Relaxed structures: P-3m1 CaI2(0001) on P-3m1 BaMg2As2(0001)

1 cell of CaI2(0001) on 1 of BaMg2As2(0001), with [2-1-10] along [11-20]; the film is strained by −0.1% and −0.1% in the plane and −0.1% along its normal. The learned potential PET-MAD placed the film on the substrate, for up to three pairs of terminations. DFT then relaxed up to 6 Å on each side of the interface, with the rest of the substrate held and the rest of the film rigid, and the same atoms of each slab alone.

The interface (6 As, 3 Ba, 3 Ca, 6 I and 6 Mg atoms), relaxed in r2SCAN+rVV10:
24
Lattice="4.468 0 0 -2.234 3.8694 0 0 0 56" pbc="T T F"
Mg 2.23 1.292 7.201
As -0.003 2.58 7.778
Ba 0.002 0.005 9.975
As 2.234 1.29 12.081
Mg 0 2.58 12.88
Mg 2.234 1.29 14.777
As 0 2.58 15.575
Ba 0 0 17.693
As 2.234 1.29 19.81
Mg 0 2.58 20.608
Mg 2.234 1.29 22.506
As 0 2.58 23.304
Ba 2.234 3.869 25.415
As 2.23 1.29 27.596
Mg -0.004 2.58 28.172
I -0.002 2.563 31.365
Ca 2.232 3.853 33.127
I 2.232 1.273 34.893
I 0 2.559 38.305
Ca 2.234 3.849 40.082
I 2.234 1.269 41.859
I -0.001 2.56 45.323
Ca 2.231 3.844 47.105
I 2.232 1.267 48.876

The strained slab of P-3m1 CaI2(0001) alone (3 Ca and 6 I atoms), relaxed in r2SCAN+rVV10:
9
Lattice="4.468 0 0 -2.234 3.8694 0 0 0 30.72" pbc="T T F"
I 0 2.556 6.572
Ca 2.235 3.845 8.344
I 2.234 1.265 10.122
I 0.005 2.555 13.577
Ca 2.239 3.845 15.354
I 2.239 1.265 17.131
I 0.004 2.556 20.596
Ca 2.235 3.84 22.377
I 2.236 1.263 24.148
